Relaxed surfaces of ScFe2 (Fd-3m)

Miller indices refer to the conventional cell with roughly a = 7.0 Å. A slab's termination, or an adsorbate's site, needn't be the most stable one. Unless it was free, the lattice is the bulk crystal's, which may come from another functional.

A (111) slab (24 Fe and 12 Sc atoms, net moment 46.8 μB), relaxed in r2SCAN:
36
Lattice="4.9782 0 0 0 8.6225 0 0 0 27.0941" pbc="T T F"
Fe 3.734 2.131 7.583
Sc 1.245 3.646 7.975
Sc 3.734 7.848 7.998
Fe 0.005 1.423 9.443
Fe 2.484 1.423 9.443
Fe 3.734 3.606 9.425
Fe 2.495 5.758 9.504
Fe 4.972 5.758 9.504
Fe 1.245 7.897 9.491
Sc 1.245 3.598 10.983
Sc 3.734 7.906 10.994
Fe 1.245 0.709 11.512
Fe 3.734 5.037 11.515
Sc 3.734 2.156 12.015
Sc 1.245 6.47 12.024
Fe 0.002 0.004 13.548
Fe 2.487 0.004 13.548
Fe 1.245 2.156 13.547
Fe 0.002 4.308 13.546
Fe 2.487 4.308 13.546
Fe 3.734 6.467 13.547
Sc 3.734 2.155 15.079
Sc 1.245 6.464 15.071
Fe 1.245 3.602 15.582
Fe 3.734 7.897 15.579
Sc 1.245 0.713 16.111
Sc 3.734 5.027 16.1
Fe 1.245 5.036 17.603
Fe 2.495 7.176 17.59
Fe 4.972 7.176 17.59
Fe 3.734 0.705 17.669
Fe 0.005 2.888 17.651
Fe 2.484 2.888 17.651
Sc 1.245 0.665 19.119
Sc 3.734 5.086 19.097
Fe 3.734 2.181 19.511

A (111) slab (12 Fe and 6 Sc atoms, net moment 23.2 μB), relaxed in r2SCAN with the first 8 atoms held:
18
Lattice="4.9782 0 0 -2.4891 4.3113 0 0 0 26.586" pbc="T T F"
Sc -1.245 3.593 11.007
Fe 3.734 0.719 11.515
Sc 1.245 2.156 12.023
Fe 0 0 13.547
Fe 2.489 0 13.547
Fe -1.245 2.156 13.547
Sc 1.245 2.156 15.071
Fe -1.245 3.593 15.579
Fe 1.245 2.156 7.597
Sc -1.245 3.593 7.968
Fe -0.004 1.435 9.467
Fe 2.493 1.435 9.467
Fe 1.245 3.597 9.467
Sc 3.734 0.719 16.105
Fe 1.245 0.721 17.618
Fe 0.003 2.873 17.618
Fe 2.487 2.873 17.618
Sc 3.734 0.719 19.075

A (311) slab (40 Fe and 20 Sc atoms, net moment 78.6 μB), relaxed in r2SCAN:
60
Lattice="8.6225 0 0 2.8742 9.5326 0 0 0 25.5136" pbc="T T F"
Fe 5.01 4.982 7.585
Sc 7.966 1.513 8.191
Sc 9.411 6.243 8.168
Fe 2.093 1.952 8.602
Fe 2.896 4.345 8.593
Fe 7.137 4.352 8.563
Fe 3.613 6.689 8.594
Fe 4.272 9.13 8.595
Fe 8.648 9.074 8.59
Sc 4.979 2.4 8.727
Sc 6.428 7.157 8.72
Fe 9.329 3.691 9.563
Fe 10.781 8.444 9.553
Sc 3.586 0.219 10.402
Sc 5.034 4.981 10.385
Fe 6.464 0.67 10.589
Fe 2.879 3.022 10.631
Fe 7.18 3.022 10.599
Fe 7.91 5.429 10.592
Fe 4.328 7.802 10.624
Fe 8.611 7.783 10.583
Sc 0.706 1.085 10.906
Sc 2.15 5.851 10.891
Fe 5.029 2.381 11.694
Fe 6.473 7.151 11.694
Sc 9.335 3.687 12.49
Sc 10.77 8.449 12.487
Fe 2.869 1.733 12.763
Fe 7.184 1.733 12.76
Fe 3.593 4.116 12.757
Fe 4.317 6.5 12.751
Fe 8.624 6.5 12.754
Fe 5.03 8.883 12.757
Sc 6.473 4.546 13.024
Sc 7.913 9.317 13.027
Fe 0.712 1.081 13.819
Fe 2.156 5.852 13.82
Sc 5.035 2.382 14.623
Sc 6.48 7.147 14.608
Fe 2.857 0.43 14.889
Fe 7.197 0.45 14.931
Fe 7.898 2.804 14.922
Fe 4.306 5.21 14.883
Fe 8.628 5.211 14.914
Fe 9.344 7.562 14.924
Sc 2.152 3.251 15.129
Sc 3.6 8.014 15.112
Fe 6.478 4.541 15.95
Fe 7.901 9.322 15.96
Sc 0.758 1.076 16.794
Sc 2.207 5.833 16.786
Fe 3.572 1.544 16.92
Fe 4.289 3.887 16.92
Fe 5.092 6.28 16.911
Fe 5.788 8.636 16.918
Fe 10.034 8.691 16.924
Fe 8.671 3.881 16.95
Sc 6.397 1.989 17.345
Sc 7.842 6.72 17.322
Fe 2.176 3.251 17.929

A (100) slab (24 Fe and 12 Sc atoms, net moment 47.6 μB), relaxed in r2SCAN:
36
Lattice="4.9782 0 0 0 9.9565 0 0 0 25.4604" pbc="T T F"
Fe 1.185 3.732 7.588
Fe 3.793 3.732 7.588
Sc 0 1.242 8.277
Sc 0 6.225 8.273
Fe 2.489 2.473 9.196
Fe 2.489 4.995 9.186
Fe 2.489 7.478 9.265
Fe 2.489 9.948 9.275
Sc 0 3.732 10.097
Sc 0 8.713 10.134
Fe 1.232 1.231 10.948
Fe 3.746 1.231 10.948
Fe 1.238 6.236 10.942
Fe 3.741 6.236 10.942
Sc 2.489 3.731 11.844
Sc 2.489 8.714 11.864
Fe 0 2.489 12.73
Fe 0 4.976 12.706
Fe 0 7.467 12.73
Fe 0 0.002 12.754
Sc 2.489 1.248 13.616
Sc 2.489 6.22 13.596
Fe 1.232 3.747 14.512
Fe 3.746 3.747 14.512
Fe 1.238 8.698 14.519
Fe 3.741 8.698 14.519
Sc 0 6.222 15.326
Sc 0 1.246 15.363
Fe 2.489 4.987 16.185
Fe 2.489 7.457 16.196
Fe 2.489 2.505 16.265
Fe 2.489 9.94 16.274
Sc 0 3.736 17.183
Sc 0 8.71 17.187
Fe 1.185 1.246 17.873
Fe 3.793 1.246 17.873

A (110) slab (20 Fe and 10 Sc atoms, net moment 38 μB), relaxed in r2SCAN with the first 12 atoms held:
30
Lattice="4.9782 0 0 0 7.0403 0 0 0 26.101" pbc="T T F"
Sc 1.245 0.88 11.184
Fe 0 3.52 11.184
Fe 2.489 3.52 11.184
Sc 3.734 6.16 11.184
Fe 3.734 1.76 12.428
Fe 1.245 5.28 12.428
Fe 0 0 13.673
Fe 2.489 0 13.673
Sc 1.245 2.64 13.673
Sc 3.734 4.4 13.673
Fe 3.734 1.76 14.917
Fe 1.245 5.28 14.917
Fe 3.734 1.726 7.555
Fe 1.245 5.314 7.555
Sc 1.245 2.598 8.648
Sc 3.734 4.443 8.648
Fe 0 0 8.749
Fe 2.489 0 8.749
Fe 3.734 1.785 9.914
Fe 1.245 5.255 9.914
Sc 1.245 0.874 16.145
Sc 3.734 6.167 16.145
Fe 0 3.52 16.213
Fe 2.489 3.52 16.213
Fe 3.734 1.784 17.428
Fe 1.245 5.256 17.428
Fe 0 0 18.548
Fe 2.489 0 18.548
Sc 1.245 2.552 18.609
Sc 3.734 4.489 18.609

A (331) slab (56 Fe and 28 Sc atoms, net moment 109.3 μB), relaxed in r2SCAN:
84
Lattice="4.9782 0 0 0 21.6996 0 0 0 26.2061" pbc="T T F"
Fe 3.734 2.658 7.552
Sc 3.734 7.16 7.718
Sc 1.245 18.026 7.713
Fe 2.512 4.633 8.333
Fe 4.956 4.633 8.333
Fe 0.017 15.498 8.337
Fe 2.473 15.498 8.337
Fe 3.734 10.029 8.408
Fe 1.245 20.873 8.365
Sc 1.245 2.062 8.816
Sc 3.734 12.901 8.781
Fe 1.245 6.557 9.115
Fe 3.734 17.419 9.08
Sc 3.734 0.228 9.189
Sc 1.245 11.037 9.22
Fe 1.245 13.983 9.848
Fe 3.734 3.132 9.865
Fe 2.504 8.536 9.888
Fe 4.963 8.536 9.888
Fe 0.016 19.404 9.853
Fe 2.473 19.404 9.853
Sc 3.734 6.004 10.509
Sc 1.245 16.85 10.487
Fe 1.245 21.444 10.642
Fe 3.734 10.573 10.661
Sc 1.245 4.283 10.906
Sc 3.734 15.128 10.863
Fe 0 12.556 11.433
Fe 2.489 12.556 11.433
Fe 2.491 1.71 11.477
Fe 4.977 1.71 11.477
Fe 1.245 7.143 11.516
Fe 3.734 17.996 11.483
Sc 1.245 9.995 12.096
Sc 3.734 20.856 12.072
Fe 3.734 3.7 12.308
Fe 1.245 14.554 12.273
Sc 3.734 8.294 12.52
Sc 1.245 19.146 12.486
Fe 1.245 0.286 13.103
Fe 2.49 5.708 13.121
Fe 4.977 5.708 13.121
Fe 3.734 11.135 13.103
Fe 2.49 16.562 13.085
Fe 4.977 16.562 13.085
Sc 1.245 3.124 13.72
Sc 3.734 13.977 13.686
Fe 1.245 7.717 13.933
Fe 3.734 18.57 13.898
Sc 3.734 1.415 14.134
Sc 1.245 12.275 14.11
Fe 3.734 4.274 14.723
Fe 1.245 15.128 14.69
Fe 2.491 20.561 14.73
Fe 4.977 20.561 14.73
Fe 0 9.715 14.773
Fe 2.489 9.715 14.773
Sc 3.734 7.143 15.343
Sc 1.245 17.988 15.3
Fe 3.734 11.697 15.545
Fe 1.245 0.826 15.564
Sc 1.245 5.42 15.72
Sc 3.734 16.267 15.697
Fe 2.504 13.734 16.318
Fe 4.963 13.734 16.318
Fe 3.734 19.139 16.341
Fe 0.016 2.866 16.353
Fe 2.473 2.866 16.353
Fe 1.245 8.287 16.358
Sc 3.734 0.343 17.017
Sc 1.245 11.234 16.986
Fe 3.734 4.852 17.126
Fe 1.245 15.714 17.091
Sc 3.734 9.369 17.425
Sc 1.245 20.209 17.39
Fe 1.245 1.397 17.841
Fe 3.734 12.241 17.798
Fe 0.017 6.773 17.869
Fe 2.473 6.773 17.869
Fe 2.512 17.638 17.873
Fe 4.956 17.638 17.873
Sc 1.245 4.245 18.493
Sc 3.734 15.111 18.488
Fe 3.734 19.613 18.654

A (211) slab (32 Fe and 16 Sc atoms, net moment 62.5 μB), relaxed in r2SCAN with the first 16 atoms held:
48
Lattice="4.9782 0 0 0 12.1941 0 0 0 26.3967" pbc="T T F"
Sc 3.734 0.508 11.761
Fe 1.245 2.032 11.761
Sc 3.734 3.557 11.761
Fe 3.734 8.129 11.761
Fe 0 6.097 12.48
Fe 2.489 6.097 12.48
Fe 1.245 4.065 13.198
Sc 1.245 8.637 13.198
Fe 3.734 10.162 13.198
Sc 1.245 11.686 13.198
Fe 0 2.032 13.917
Fe 2.489 2.032 13.917
Fe 3.734 0 14.635
Sc 3.734 4.573 14.635
Fe 1.245 6.097 14.635
Sc 3.734 7.621 14.635
Sc 1.245 3.417 7.559
Fe 1.245 8.053 7.599
Fe 0.032 6.033 8.236
Fe 2.457 6.033 8.236
Sc 3.734 8.598 8.829
Sc 3.734 11.83 8.815
Fe 3.734 4.024 8.901
Fe 1.245 10.098 8.925
Fe 0.006 2.041 9.632
Fe 2.483 2.041 9.632
Sc 1.245 4.551 10.329
Fe 3.734 6.085 10.328
Sc 1.245 7.613 10.337
Fe 1.245 12.186 10.281
Fe 2.503 10.176 10.994
Fe 4.964 10.176 10.994
Fe 2.505 10.163 15.398
Fe 4.963 10.163 15.398
Sc 1.245 0.515 16.052
Fe 3.734 1.99 16.08
Sc 1.245 3.566 16.056
Fe 1.245 8.133 16.089
Fe 0.009 6.094 16.796
Fe 2.481 6.094 16.796
Fe 1.245 10.18 17.434
Fe 3.734 4.056 17.516
Sc 3.734 8.543 17.546
Sc 3.734 11.726 17.555
Fe 0.019 2.104 18.147
Fe 2.47 2.104 18.147
Fe 3.734 5.954 18.829
Sc 1.245 4.605 18.917

A (210) slab (56 Fe and 28 Sc atoms, net moment 109.8 μB), relaxed in r2SCAN:
84
Lattice="8.6225 0 0 -2.8742 12.8537 0 0 0 25.9198" pbc="T T F"
Fe 3.666 0.3 7.566
Fe 7.857 0.301 7.602
Sc 2.935 11.219 7.826
Sc 0.099 4.532 7.941
Fe 5.77 1.223 8.312
Fe -0.008 7.754 8.335
Fe 5.705 10.962 8.306
Fe 2.914 4.471 8.384
Sc 5.716 4.095 8.634
Sc -0.041 10.588 8.592
Fe 3.624 2.237 9.075
Fe 7.853 2.217 9.091
Fe 2.099 8.73 9.064
Fe 6.507 8.696 9.067
Sc 4.313 6.831 9.274
Sc 1.43 0.388 9.362
Fe -1.422 6.389 9.742
Fe 1.43 3.209 9.824
Fe 4.307 9.649 9.805
Fe 1.429 12.827 9.801
Sc 1.425 6.107 10.189
Sc 4.308 12.528 10.237
Fe -0.729 4.175 10.572
Fe 3.61 4.205 10.588
Fe -2.142 10.622 10.581
Fe 2.153 10.609 10.585
Sc 5.739 2.242 11.023
Sc -0.005 8.685 10.988
Fe 5.747 5.154 11.336
Fe -0.002 1.923 11.416
Fe 2.883 8.342 11.356
Fe -0.006 11.573 11.387
Sc 5.741 8.023 11.737
Sc 2.869 1.597 11.8
Fe 3.601 6.111 12.139
Fe -0.724 6.102 12.15
Fe -2.15 12.536 12.186
Fe 2.148 12.525 12.192
Sc 1.438 4.173 12.566
Sc 4.313 10.596 12.57
Fe 1.44 7.071 12.938
Fe 7.183 0.641 12.982
Fe 4.311 3.856 12.96
Fe -1.437 10.283 12.96
Sc 1.436 9.97 13.35
Sc 7.184 3.539 13.354
Fe -0.724 8.03 13.734
Fe 3.6 8.041 13.727
Fe 0.724 1.61 13.77
Fe 5.021 1.601 13.781
Sc 5.753 6.115 14.12
Sc 0.007 12.543 14.183
Fe 0.002 5.789 14.504
Fe 5.754 8.993 14.533
Fe 2.876 2.559 14.584
Fe 2.866 12.224 14.564
Sc 2.884 5.47 14.897
Sc 5.753 11.881 14.932
Fe 0.729 3.537 15.347
Fe 5.013 3.507 15.332
Fe -0.732 9.943 15.338
Fe 3.595 9.957 15.335
Sc 7.197 1.605 15.731
Sc 1.441 8.038 15.683
Fe 7.193 4.503 16.095
Fe 4.319 7.739 16.119
Fe 1.441 10.917 16.114
Fe 1.422 1.323 16.178
Sc 4.31 0.881 16.646
Sc -1.43 7.324 16.558
Fe 0.769 5.495 16.828
Fe 4.998 5.475 16.844
Fe 3.65 11.836 16.856
Fe -0.758 11.87 16.853
Sc 2.907 3.617 17.286
Sc 5.79 9.978 17.328
Fe 5.709 3.241 17.536
Fe 2.853 6.49 17.608
Fe 0.044 9.604 17.613
Fe 5.757 12.812 17.585
Sc -0.099 3.18 17.979
Sc 2.814 9.347 18.094
Fe 0.765 7.411 18.318
Fe 4.956 7.412 18.354
